Relaxed structures: Ia-3 Y2O3(110) on I-42d CuBS2(101)

1 cell of Y2O3(110) on 3 of CuBS2(101), with [1-1-1] along [1-3-1]; the film is strained by −0.3% and −2.8% in the plane and +1.6% along its normal. The learned potential PET-MAD placed the film on the substrate, for up to three pairs of terminations. DFT then relaxed up to 6 Å on each side of the interface, with the rest of the substrate held and the rest of the film rigid, and the same atoms of each slab alone.

The interface (30 B, 30 Cu, 60 O, 60 S and 40 Y atoms), relaxed in r2SCAN+rVV10:
220
Lattice="7.4615 5.1469 0 -7.4615 5.1469 0 0 0 53.76" pbc="T T F"
S -5.622 5.088 7.094
S -0.648 5.088 7.094
S 4.327 5.088 7.094
Cu -2.4 3.954 7.244
Cu 2.574 3.954 7.244
Cu 0.087 9.101 7.244
Cu 0.241 1.209 8.066
Cu -2.246 6.356 8.066
Cu 2.728 6.356 8.066
S -3.783 3.138 8.614
S 1.191 3.138 8.614
S -1.296 8.284 8.614
B -5.02 4.648 8.86
B -0.045 4.648 8.86
B 4.929 4.648 8.86
S -1.505 1.075 9.431
S -3.992 6.222 9.431
S 0.982 6.222 9.431
B -2.477 2.661 9.992
B 2.497 2.661 9.992
B 0.01 7.808 9.992
S -1.253 4.126 10.302
S 3.721 4.126 10.302
S 1.234 9.273 10.302
Cu -0.012 0.695 11.074
Cu -2.5 5.842 11.074
Cu 2.475 5.842 11.074
S 1.515 2.265 11.618
S -0.973 7.412 11.618
S 4.002 7.412 11.618
Cu -4.974 3.853 12.162
Cu 0 3.853 12.162
Cu 4.974 3.853 12.162
S -3.731 5.567 12.936
S 1.244 5.567 12.936
S 6.218 5.567 12.936
B -2.487 1.881 13.25
B 2.487 1.881 13.25
B 0 7.027 13.25
S -1.506 3.468 13.795
S 3.468 3.468 13.795
S 0.981 8.615 13.795
B -2.487 5.055 14.339
B 2.487 5.055 14.339
B 0 10.202 14.339
S 1.244 1.368 14.653
S -1.244 6.515 14.653
S 3.731 6.515 14.653
Cu 0 3.083 15.428
Cu -2.487 8.229 15.428
Cu 2.487 8.229 15.428
S -3.468 4.67 15.972
S 1.506 4.67 15.972
S 6.481 4.67 15.972
Cu -4.974 6.257 16.517
Cu 0 6.257 16.517
Cu 4.974 6.257 16.517
S -1.244 2.824 17.291
S 3.731 2.824 17.291
S 1.244 7.971 17.291
B -2.487 4.284 17.605
B 2.487 4.284 17.605
B 0 9.431 17.605
S 0.981 0.725 18.15
S -1.507 5.872 18.15
S 3.468 5.872 18.15
B 0 2.312 18.694
B -2.487 7.459 18.694
B 2.487 7.459 18.694
S -3.731 3.772 19.008
S 1.244 3.772 19.008
S -1.244 8.919 19.008
Cu -4.974 5.486 19.783
Cu 0 5.486 19.783
Cu 4.974 5.486 19.783
S -0.981 1.927 20.327
S -3.468 7.074 20.327
S 1.507 7.074 20.327
Cu -2.487 3.514 20.872
Cu 2.487 3.514 20.872
Cu 0 8.661 20.872
S -6.218 5.228 21.646
S -1.244 5.228 21.646
S 3.731 5.228 21.646
B 0 1.541 21.96
B -2.487 6.688 21.96
B 2.487 6.688 21.96
S -3.994 3.128 22.505
S 0.981 3.128 22.505
S -1.506 8.275 22.505
B -4.998 4.716 23.047
B 0.001 4.72 23.044
B 4.974 4.726 23.051
S -1.244 1.03 23.375
S -3.754 6.171 23.357
S 1.266 6.181 23.378
Cu 2.515 2.759 24.13
Cu -2.513 2.731 24.166
Cu -0.028 7.862 24.218
S -0.994 4.344 24.651
S 4.007 4.342 24.666
S -6.006 4.372 24.668
Cu -2.644 5.789 25.247
Cu 2.681 6.019 25.23
Cu -0.105 0.797 25.317
S 1.222 2.504 25.938
S -1.425 7.495 25.908
S -3.668 2.68 26.106
B 0.081 4.01 26.195
B 4.99 3.944 26.331
B -5.033 4.026 26.311
B 0.216 7.243 26.572
S 1.063 5.598 26.758
S 5.889 5.463 26.947
S -4.111 5.557 26.94
B 2.304 2.139 27.521
S 1.111 8.482 27.579
B -2.651 2.966 27.703
S 3.744 3.436 27.67
S -0.948 3.647 27.771
O 1.744 1.928 28.767
O -3.129 2.759 28.921
Y -0.006 0.425 29.332
Y 3.789 5.697 29.27
Y -0.034 5.84 29.574
O -1.995 6.596 29.604
O 1.936 4.878 29.811
Y -3.925 5.706 29.781
O -5.814 4.576 30.051
O 5.557 4.793 30.078
Y 1.526 3.206 31.071
O 3.592 6.75 31.246
O 0.175 7.283 31.216
O -0.073 1.636 31.253
Y -1.99 2.85 31.342
O -0.419 4.456 31.257
Y -1.946 8.073 31.282
O -4.072 7.221 31.426
O -3.451 4.438 31.555
Y 2.052 8.371 31.66
O 1.913 4.253 33.006
O 5.448 4.456 32.985
Y 0.131 5.778 33.008
O -5.828 4.821 33.208
Y 3.647 5.759 33.24
Y -3.811 5.817 33.266
O -1.807 6.816 33.3
O -2.069 2.154 33.438
Y -0.316 0.651 33.457
O 1.85 7.098 33.599
Y -2.185 8.371 34.897
O -3.596 4.337 34.998
O -0.177 4.819 35.005
O -4.13 7.134 35.058
Y 1.775 8.695 35.148
O 0.221 1.986 35.244
Y 1.777 3.569 35.151
O 3.731 4.825 35.295
O -0.311 9.486 35.301
Y -1.721 3.22 35.403
O 1.71 7.128 36.734
Y -3.59 5.807 36.801
O -1.801 7.285 36.817
O -2.095 1.648 36.98
Y -0.088 0.647 37.051
O -5.538 4.797 37.123
Y -0.086 5.796 37.05
O 1.627 4.307 37.283
Y 3.416 5.785 37.3
O -1.88 4.463 37.366
Y 1.549 8.371 38.698
O 0.137 2.104 38.8
O -3.905 6.768 38.807
O -0.396 9.603 38.857
Y -1.949 2.898 38.952
O 3.957 4.458 39.045
Y -1.951 8.022 38.95
O 0.004 6.77 39.096
O 3.424 7.257 39.103
Y 2.01 3.223 39.204
O -2.019 4.465 40.536
Y 0.139 0.632 40.602
O -5.533 4.306 40.622
O 1.634 4.799 40.779
O -1.806 1.648 40.928
Y -3.819 5.795 40.852
Y 3.644 5.799 40.852
Y -0.315 5.811 41.101
O -2.104 7.284 41.083
O 1.844 1.979 41.167
Y -2.184 3.24 42.504
O 3.867 4.318 42.584
O -0.183 9.954 42.601
Y 1.76 3.542 42.75
O 3.327 7.132 42.656
Y 1.784 8.716 42.734
O 0.225 7.135 42.838
O -0.312 4.349 42.902
O -3.729 4.853 42.922
Y -1.709 8.358 42.969
O 1.67 1.966 44.36
O -1.809 2.105 44.385
Y 3.849 5.783 44.394
O -2.082 6.809 44.608
Y -0.091 0.617 44.687
O 1.924 4.77 44.708
Y -0.052 5.791 44.737
O -5.819 4.26 44.872
O 5.563 4.447 44.979
Y -4.034 5.784 45.004
Y 1.457 3.139 46.235
O -0.414 4.342 46.276
Y -1.935 2.846 46.439
O 3.554 6.754 46.354
Y -1.963 8.027 46.399
O 0.104 7.37 46.453
O -3.58 4.372 46.598
O -4.01 7.487 46.638
Y 2.109 8.249 46.635
O -0.079 1.577 46.662

The strained slab of Ia-3 Y2O3(110) alone (60 O and 40 Y atoms), relaxed in r2SCAN+rVV10:
100
Lattice="7.4615 5.1469 0 -7.4615 5.1469 0 0 0 30.72" pbc="T T F"
O 1.672 1.94 6.629
O -1.845 2.116 6.687
Y 3.978 5.831 6.806
O 1.938 5.011 6.902
O -2.093 6.507 6.86
Y -0.057 0.678 6.986
Y -0.074 5.877 7.042
O -5.865 4.34 7.184
O 5.532 4.504 7.25
Y -4.126 5.815 7.185
Y 1.585 3.284 8.374
O -0.356 4.499 8.646
O 0.13 7.26 8.639
O 3.591 6.778 8.67
Y -1.98 8.03 8.712
Y -1.941 2.921 8.757
O 0.004 1.665 8.924
O -3.52 4.464 8.913
O -4.061 7.25 8.899
Y 2.02 8.405 9.028
O 1.937 4.305 10.429
O 5.437 4.45 10.351
Y 0.157 5.782 10.462
O -5.836 4.803 10.611
Y -3.823 5.808 10.688
Y 3.653 5.793 10.697
O -1.808 6.791 10.743
Y -0.321 0.669 10.919
O -2.094 2.148 10.904
O 1.843 7.124 11.001
Y -2.183 8.37 12.324
O -3.594 4.336 12.425
O -0.175 4.818 12.431
O -4.128 7.133 12.485
Y 1.78 3.568 12.578
Y 1.777 8.694 12.575
O 0.224 1.984 12.671
O 3.733 4.823 12.721
O -0.309 9.485 12.727
Y -1.719 3.218 12.829
Y -3.588 5.806 14.228
O 1.712 7.127 14.161
O -1.798 7.283 14.244
O -2.093 1.647 14.407
Y -0.085 0.646 14.477
O -5.536 4.795 14.55
Y -0.084 5.795 14.477
O 1.629 4.306 14.709
Y 3.418 5.784 14.727
O -1.878 4.462 14.792
Y 1.551 8.37 16.125
O 0.139 2.103 16.227
O -3.903 6.767 16.234
O -0.394 9.602 16.284
Y -1.947 2.897 16.379
Y -1.948 8.021 16.377
O 3.959 4.457 16.472
O 0.006 6.769 16.523
O 3.426 7.256 16.529
Y 2.013 3.222 16.631
Y 0.141 0.631 18.029
O -5.531 4.305 18.048
O -2.017 4.464 17.962
O 1.637 4.798 18.205
Y -3.817 5.794 18.278
Y 3.646 5.798 18.279
O -1.804 1.647 18.354
Y -0.313 5.81 18.527
O -2.102 7.283 18.509
O 1.846 1.978 18.593
Y -2.182 3.238 19.93
O 3.869 4.317 20.011
O -0.181 9.952 20.027
O 3.329 7.131 20.082
Y 1.762 3.541 20.176
Y 1.786 8.715 20.161
O -0.31 4.348 20.328
O -3.727 4.852 20.349
O 0.227 7.134 20.264
Y -1.707 8.357 20.396
O 1.673 1.964 21.787
O -1.807 2.104 21.811
Y 3.851 5.782 21.82
O -2.08 6.808 22.034
Y -0.089 0.616 22.113
O 1.927 4.769 22.134
Y -0.05 5.79 22.164
O -5.817 4.258 22.299
O 5.565 4.446 22.406
Y -4.031 5.783 22.43
Y 1.459 3.138 23.662
O -0.412 4.34 23.702
O 3.556 6.753 23.781
Y -1.961 8.026 23.825
Y -1.933 2.845 23.866
O 0.106 7.369 23.879
O -3.577 4.371 24.024
O -0.076 1.575 24.088
O -4.008 7.486 24.065
Y 2.111 8.248 24.061

The interface (30 B, 30 Cu, 60 O, 60 S and 40 Y atoms), relaxed in r2SCAN+rVV10:
220
Lattice="7.4615 5.1469 0 -7.4615 5.1469 0 0 0 53.76" pbc="T T F"
S -3.763 3.147 6.967
S 1.211 3.147 6.967
S -1.276 8.294 6.967
S -1.509 1.064 7.596
S -3.996 6.211 7.596
S 0.979 6.211 7.596
B -4.706 4.503 7.784
B 0.268 4.503 7.784
B 5.242 4.503 7.784
B -2.511 2.561 8.272
B 2.464 2.561 8.272
B -0.024 7.708 8.272
S -1.321 4.152 8.614
S 3.653 4.152 8.614
S 1.166 9.299 8.614
Cu -0.063 0.728 9.342
Cu -2.55 5.875 9.342
Cu 2.424 5.875 9.342
S 1.515 2.241 9.93
S -0.972 7.388 9.93
S 4.003 7.388 9.93
Cu -4.967 3.855 10.423
Cu 0.007 3.855 10.423
Cu 4.981 3.855 10.423
S -3.734 5.572 11.237
S 1.241 5.572 11.237
S 6.215 5.572 11.237
B -2.49 1.873 11.555
B 2.484 1.873 11.555
B -0.003 7.02 11.555
S -1.506 3.468 12.091
S 3.468 3.468 12.091
S 0.981 8.615 12.091
B -2.487 5.055 12.635
B 2.487 5.055 12.635
B 0 10.202 12.635
S 1.244 1.368 12.95
S -1.244 6.515 12.95
S 3.731 6.515 12.95
Cu 0 3.083 13.724
Cu -2.487 8.229 13.724
Cu 2.487 8.229 13.724
S -3.468 4.67 14.268
S 1.506 4.67 14.268
S 6.481 4.67 14.268
Cu -4.974 6.257 14.813
Cu 0 6.257 14.813
Cu 4.974 6.257 14.813
S -1.244 2.824 15.587
S 3.731 2.824 15.587
S 1.244 7.971 15.587
B -2.487 4.284 15.902
B 2.487 4.284 15.902
B 0 9.431 15.902
S 0.981 0.725 16.446
S -1.507 5.872 16.446
S 3.468 5.872 16.446
B 0 2.312 16.99
B -2.487 7.459 16.99
B 2.487 7.459 16.99
S -3.731 3.772 17.305
S 1.244 3.772 17.305
S -1.244 8.919 17.305
Cu -4.974 5.486 18.079
Cu 0 5.486 18.079
Cu 4.974 5.486 18.079
S -0.981 1.927 18.623
S -3.468 7.074 18.623
S 1.507 7.074 18.623
Cu -2.487 3.514 19.168
Cu 2.487 3.514 19.168
Cu 0 8.661 19.168
S -6.218 5.228 19.942
S -1.244 5.228 19.942
S 3.731 5.228 19.942
B 0 1.541 20.257
B -2.487 6.688 20.257
B 2.487 6.688 20.257
S -3.994 3.128 20.801
S 0.981 3.128 20.801
S -1.506 8.275 20.801
B -4.974 4.716 21.345
B 0 4.716 21.345
B 4.974 4.716 21.345
S -1.244 1.029 21.66
S -3.731 6.176 21.66
S 1.244 6.176 21.66
Cu -2.487 2.743 22.434
Cu 2.487 2.743 22.434
Cu 0 7.89 22.434
S -5.978 4.343 22.973
S -0.966 4.333 23.006
S 3.979 4.331 22.973
Cu -0.05 0.755 23.564
Cu -2.522 5.878 23.551
Cu 2.401 5.863 23.57
S 1.241 2.475 24.246
S 3.671 7.619 24.198
S -1.249 7.606 24.255
B -5.002 3.91 24.596
B 0.029 3.923 24.649
B 4.951 3.911 24.602
S -4.035 5.498 25.173
S 5.873 5.517 25.166
S 1.018 5.465 25.309
B -2.632 1.976 25.621
B 2.433 1.977 25.666
B -0.057 7.092 25.697
S -1.264 3.346 26.017
S 3.712 3.433 26.009
S 1.219 8.56 26.016
Cu 0.211 0.225 26.384
Cu -2.301 5.247 26.447
Cu 2.442 5.052 27.18
S 3.939 6.811 27.218
S 1.65 1.696 27.344
S -0.959 6.78 27.334
Cu -2.331 8.582 27.727
Cu -0.476 2.426 27.877
Cu 2.519 8.296 27.904
O 2.333 4.826 29.246
O 5.798 4.185 29.329
Y -3.751 5.787 29.352
O -5.178 4.095 29.516
Y 0.246 5.477 29.521
O -1.143 1.828 29.597
Y -7.127 5.324 29.552
O -1.839 4.802 29.739
Y 4.326 5.821 29.716
O 1.847 1.542 30.135
O 0.277 7.042 30.983
Y 2.412 3.279 31.146
O -3.193 6.924 31.144
Y -1.531 3.245 31.297
O 3.941 7.386 31.279
O 0.466 4.282 31.413
Y -1.545 8.362 31.373
O 4.179 4.617 31.645
Y 1.997 8.358 31.61
O 0.177 9.78 31.628
Y 0.104 5.812 33.016
O -1.272 1.788 33.096
O 2.157 2.315 33.144
O -1.822 4.579 33.172
O -4.924 4.578 33.321
Y -3.375 6.163 33.258
Y 4.112 6.154 33.257
O 1.996 6.928 33.392
O -1.414 7.41 33.408
Y 0.608 0.691 33.477
O 4.028 4.587 34.834
Y -1.272 3.266 34.902
O 0.518 4.744 34.918
O 0.223 9.4 35.081
O -3.22 2.256 35.223
Y 2.232 3.255 35.15
Y 2.231 8.4 35.151
O -3.516 6.913 35.383
Y -1.727 8.39 35.401
O 0.438 1.922 35.466
Y 3.868 5.83 36.798
O -1.586 4.227 36.907
O -5.006 4.71 36.9
O 1.922 7.062 36.958
Y 0.37 0.357 37.053
Y 0.368 5.481 37.051
O -1.186 7.064 37.146
O 2.322 4.229 37.197
O 5.743 4.716 37.203
Y -3.133 5.829 37.305
O 0.299 1.924 38.636
O 4.247 6.912 38.722
Y 2.457 8.385 38.703
O -3.509 7.405 38.879
Y -1.501 3.254 38.952
Y -1.499 8.405 38.953
O 0.513 9.401 39.028
Y 2.003 3.27 39.201
O 0.214 4.743 39.183
O -3.299 4.585 39.267
Y 0.133 0.683 40.6
O -1.278 6.943 40.701
O 2.141 7.425 40.708
O 5.65 4.593 40.761
O 2.54 4.591 40.948
Y -3.368 6.154 40.852
Y 4.096 6.175 40.854
O 2.007 1.798 41.004
O -1.412 2.284 40.998
Y 0.597 5.825 41.106
O -3.428 4.583 42.425
Y -1.268 8.423 42.514
O 0.507 9.904 42.525
Y 2.236 3.267 42.746
O 0.222 4.25 42.686
Y 2.222 8.401 42.735
O -3.215 7.411 42.815
Y -1.742 3.246 42.969
O 3.939 6.911 43.002
O 0.438 7.057 43.079
Y -3.602 5.87 44.408
O 1.932 1.927 44.52
O 5.869 4.27 44.51
O 2.472 4.711 44.531
Y 0.353 0.385 44.677
Y 0.395 5.495 44.728
O -1.232 1.963 44.788
O -5.169 4.237 44.762
O -1.716 4.727 44.79
Y 4.285 5.895 45.06
O -3.187 6.95 46.25
O 0.334 7.105 46.198
Y 2.536 3.275 46.255
Y -1.518 3.344 46.394
O -3.525 2.468 46.542
Y -1.533 8.438 46.452
O 0.501 3.976 46.58
Y 1.891 8.438 46.633
O 0.263 9.88 46.744
O 4.194 4.552 46.798

The strained slab of Ia-3 Y2O3(110) alone (60 O and 40 Y atoms), relaxed in r2SCAN+rVV10:
100
Lattice="7.4615 5.1469 0 -7.4615 5.1469 0 0 0 30.72" pbc="T T F"
O 5.954 4.189 6.636
O 1.99 1.832 6.709
O 2.431 4.952 6.664
Y -3.691 5.715 6.674
O -1.689 4.839 6.848
Y 0.351 0.306 6.863
O -5.136 4.224 6.942
Y 0.38 5.482 6.899
O -1.169 1.8 7.026
Y 4.421 5.752 7.071
Y 2.454 3.248 8.298
O 0.309 7.05 8.311
O -3.23 6.873 8.428
Y -1.536 3.256 8.561
O 3.952 7.38 8.59
Y -1.493 8.37 8.614
O 0.499 4.271 8.685
O 4.211 4.575 8.938
Y 2.023 8.386 8.904
O 0.221 9.852 8.915
Y 0.119 5.819 10.325
O -1.269 1.811 10.388
O 2.143 2.312 10.371
O -1.811 4.598 10.457
Y 4.117 6.155 10.547
O -4.912 4.591 10.636
Y -3.37 6.176 10.562
O 2.008 6.926 10.706
O -1.402 7.418 10.693
Y 0.603 0.699 10.793
O 4.03 4.59 12.125
Y -1.27 3.269 12.192
O 0.519 4.746 12.208
Y 2.233 3.258 12.441
Y 2.232 8.402 12.441
O 0.224 9.403 12.371
O -3.218 2.258 12.514
O -3.515 6.915 12.673
Y -1.726 8.393 12.691
O 0.44 1.924 12.756
Y 3.869 5.832 14.089
O -1.585 4.23 14.198
O -5.005 4.712 14.191
O 1.923 7.064 14.248
Y 0.371 0.36 14.343
Y 0.369 5.483 14.341
O -1.185 7.066 14.436
O 2.324 4.232 14.487
O 5.744 4.718 14.493
Y -3.131 5.831 14.595
O 0.301 1.927 15.927
O 4.248 6.915 16.012
Y 2.458 8.387 15.993
Y -1.5 3.257 16.242
O -3.507 7.407 16.169
Y -1.498 8.407 16.243
O 0.514 9.403 16.319
Y 2.005 3.273 16.491
O 0.216 4.746 16.474
O -3.298 4.588 16.557
Y 0.135 0.686 17.891
O -1.277 6.945 17.991
O 2.143 7.427 17.998
O 5.651 4.596 18.052
Y -3.366 6.156 18.142
Y 4.097 6.177 18.145
O 2.541 4.594 18.238
O 2.009 1.801 18.294
O -1.411 2.286 18.288
Y 0.598 5.828 18.396
O -3.427 4.585 19.715
Y -1.267 8.425 19.804
O 0.509 9.906 19.816
Y 2.238 3.27 20.036
O 0.223 4.252 19.976
Y 2.223 8.404 20.026
O -3.213 7.413 20.106
Y -1.74 3.248 20.26
O 3.941 6.913 20.292
O 0.439 7.059 20.369
Y -3.6 5.873 21.699
O 1.933 1.929 21.811
O 5.871 4.273 21.801
O 2.473 4.714 21.821
Y 0.354 0.388 21.967
Y 0.396 5.497 22.018
O -1.231 1.966 22.078
O -5.168 4.239 22.052
O -1.714 4.729 22.08
Y 4.287 5.898 22.35
Y 2.537 3.278 23.545
O -3.185 6.952 23.54
O 0.335 7.107 23.488
Y -1.516 3.346 23.684
Y -1.532 8.441 23.742
O -3.524 2.47 23.832
O 0.502 3.979 23.87
Y 1.892 8.441 23.923
O 0.264 9.882 24.034
O 4.195 4.554 24.088

The interface (30 B, 30 Cu, 60 O, 60 S and 40 Y atoms), relaxed in r2SCAN+rVV10:
220
Lattice="7.4615 5.1469 0 -7.4615 5.1469 0 0 0 53.76" pbc="T T F"
S -3.763 3.147 6.99
S 1.211 3.147 6.99
S -1.276 8.294 6.99
S -1.509 1.064 7.619
S -3.996 6.211 7.619
S 0.979 6.211 7.619
B -4.706 4.503 7.807
B 0.268 4.503 7.807
B 5.242 4.503 7.807
B -2.511 2.561 8.295
B 2.464 2.561 8.295
B -0.024 7.708 8.295
S -1.321 4.152 8.637
S 3.653 4.152 8.637
S 1.166 9.299 8.637
Cu -0.063 0.728 9.365
Cu -2.55 5.875 9.365
Cu 2.424 5.875 9.365
S 1.515 2.241 9.953
S -0.972 7.388 9.953
S 4.003 7.388 9.953
Cu -4.967 3.855 10.446
Cu 0.007 3.855 10.446
Cu 4.981 3.855 10.446
S -3.734 5.572 11.26
S 1.241 5.572 11.26
S 6.215 5.572 11.26
B -2.49 1.873 11.579
B 2.484 1.873 11.579
B -0.003 7.02 11.579
S -1.506 3.468 12.114
S 3.468 3.468 12.114
S 0.981 8.615 12.114
B -2.487 5.055 12.658
B 2.487 5.055 12.658
B 0 10.202 12.658
S 1.244 1.368 12.973
S -1.244 6.515 12.973
S 3.731 6.515 12.973
Cu 0 3.083 13.747
Cu -2.487 8.229 13.747
Cu 2.487 8.229 13.747
S -3.468 4.67 14.292
S 1.506 4.67 14.292
S 6.481 4.67 14.292
Cu -4.974 6.257 14.836
Cu 0 6.257 14.836
Cu 4.974 6.257 14.836
S -1.244 2.824 15.611
S 3.731 2.824 15.611
S 1.244 7.971 15.611
B -2.487 4.284 15.925
B 2.487 4.284 15.925
B 0 9.431 15.925
S 0.981 0.725 16.469
S -1.507 5.872 16.469
S 3.468 5.872 16.469
B 0 2.312 17.014
B -2.487 7.459 17.014
B 2.487 7.459 17.014
S -3.731 3.772 17.328
S 1.244 3.772 17.328
S -1.244 8.919 17.328
Cu -4.974 5.486 18.102
Cu 0 5.486 18.102
Cu 4.974 5.486 18.102
S -0.981 1.927 18.647
S -3.468 7.074 18.647
S 1.507 7.074 18.647
Cu -2.487 3.514 19.191
Cu 2.487 3.514 19.191
Cu 0 8.661 19.191
S -6.218 5.228 19.965
S -1.244 5.228 19.965
S 3.731 5.228 19.965
B 0 1.541 20.28
B -2.487 6.688 20.28
B 2.487 6.688 20.28
S -3.994 3.128 20.824
S 0.981 3.128 20.824
S -1.506 8.275 20.824
B -4.974 4.716 21.369
B 0 4.716 21.369
B 4.974 4.716 21.369
S -1.244 1.029 21.683
S -3.731 6.176 21.683
S 1.244 6.176 21.683
Cu -2.487 2.743 22.457
Cu 2.487 2.743 22.457
Cu 0 7.89 22.457
S -5.939 4.335 23.037
S -0.997 4.326 23
S 3.971 4.35 22.994
Cu -0.051 0.729 23.584
Cu -2.573 5.849 23.583
Cu 2.434 5.908 23.593
S -1.317 7.61 24.208
S 1.228 2.463 24.261
S 3.739 7.62 24.277
B -0.037 3.907 24.641
B 4.942 3.913 24.618
B -4.912 3.93 24.666
S 0.891 5.513 25.198
S 5.914 5.497 25.223
S -3.945 5.46 25.328
B -0.167 7.107 25.62
B 2.445 1.946 25.678
B -2.549 1.983 25.732
S 3.713 3.404 26.015
S 1.187 8.486 26.008
S -1.265 3.44 26.072
Cu 2.685 5.342 26.419
Cu -7.259 5.254 26.516
S 1.548 1.69 27.304
Cu -2.585 5.051 27.271
S -1.043 6.807 27.256
S 4.037 6.877 27.353
Cu 0.25 3.533 27.747
Cu -2.375 8.307 27.998
Cu 1.202 8.035 28.134
O 0.902 4.481 29.273
O 4.414 4.23 29.352
O -2.813 4.988 29.37
Y 6.093 5.826 29.415
Y 2.731 5.752 29.621
Y -4.851 5.761 29.661
Y -0.794 5.808 29.811
O 1.08 7.296 29.827
O 0.56 1.469 29.954
O 4.529 6.901 30.293
Y 1.012 3.203 31.186
O -4.998 4.344 31.312
O 6.448 4.763 31.331
O -4.473 7.102 31.333
Y -2.912 3.565 31.427
Y 4.557 3.532 31.479
O -0.84 4.372 31.565
O 2.598 4.8 31.597
O -1.326 7.12 31.555
Y 0.575 8.388 31.723
O -2.845 2.041 33.099
O 0.67 2.175 33.148
Y -5.016 5.828 33.132
Y 6.397 5.84 33.337
O 0.969 6.815 33.286
O -3.059 4.833 33.428
Y -1.041 5.806 33.367
O 4.695 4.33 33.595
Y 2.923 5.811 33.603
O 0.741 9.638 33.667
Y -2.682 3.247 35.011
O -4.69 6.799 35.118
O -1.27 7.281 35.111
O -0.737 4.484 35.172
Y 0.817 2.902 35.265
Y 0.819 8.07 35.262
O -1.136 1.647 35.408
O 2.373 4.486 35.358
O 2.906 7.278 35.414
Y 4.316 3.252 35.516
O 0.885 9.637 36.848
O -3.066 4.333 36.931
Y -1.277 5.811 36.915
O 4.69 4.823 37.094
Y -4.78 5.822 37.164
Y 2.682 5.824 37.164
O 0.671 6.821 37.236
Y -0.821 0.686 37.414
O 0.968 2.164 37.396
O -2.987 7.155 37.479
Y 1.045 8.394 38.812
O 2.458 4.367 38.913
O -0.962 4.85 38.921
O 2.991 7.162 38.971
Y -2.916 3.596 39.064
Y 4.543 3.573 39.066
O -1.362 2.013 39.159
O -4.871 4.848 39.21
O -0.83 9.508 39.216
Y 0.584 3.248 39.318
O -2.848 7.153 40.65
Y 2.456 5.839 40.716
O 0.666 7.312 40.735
O 0.96 1.672 40.892
O 4.401 4.823 41.041
Y -1.048 5.823 40.965
Y 6.412 5.819 40.966
O -2.763 4.334 41.196
Y -4.552 5.807 41.214
O 0.751 4.492 41.28
Y -2.683 8.379 42.617
O -1.272 2.153 42.698
O 2.778 6.811 42.714
Y 0.811 8.049 42.848
O -0.733 9.633 42.769
Y 0.835 2.929 42.863
O 2.907 2.122 43.015
O -5.092 4.483 42.951
O -1.138 6.765 43.036
Y -3.158 3.26 43.083
O 4.403 4.366 44.498
O 0.924 4.505 44.474
Y 6.207 5.835 44.507
O -2.785 4.809 44.721
O 0.67 1.701 44.821
Y 2.686 5.854 44.8
Y -4.815 5.827 44.851
O 0.952 7.359 44.986
Y -0.833 5.834 45.117
O 4.493 7.171 45.093
Y 1.138 3.332 46.349
O 3.009 2.129 46.389
Y -2.904 3.591 46.512
O 6.503 4.864 46.468
Y 4.53 3.625 46.553
O -4.971 4.248 46.566
O -1.287 7.246 46.712
Y 0.485 8.516 46.748
O -0.857 4.131 46.752
O 2.673 4.895 46.775
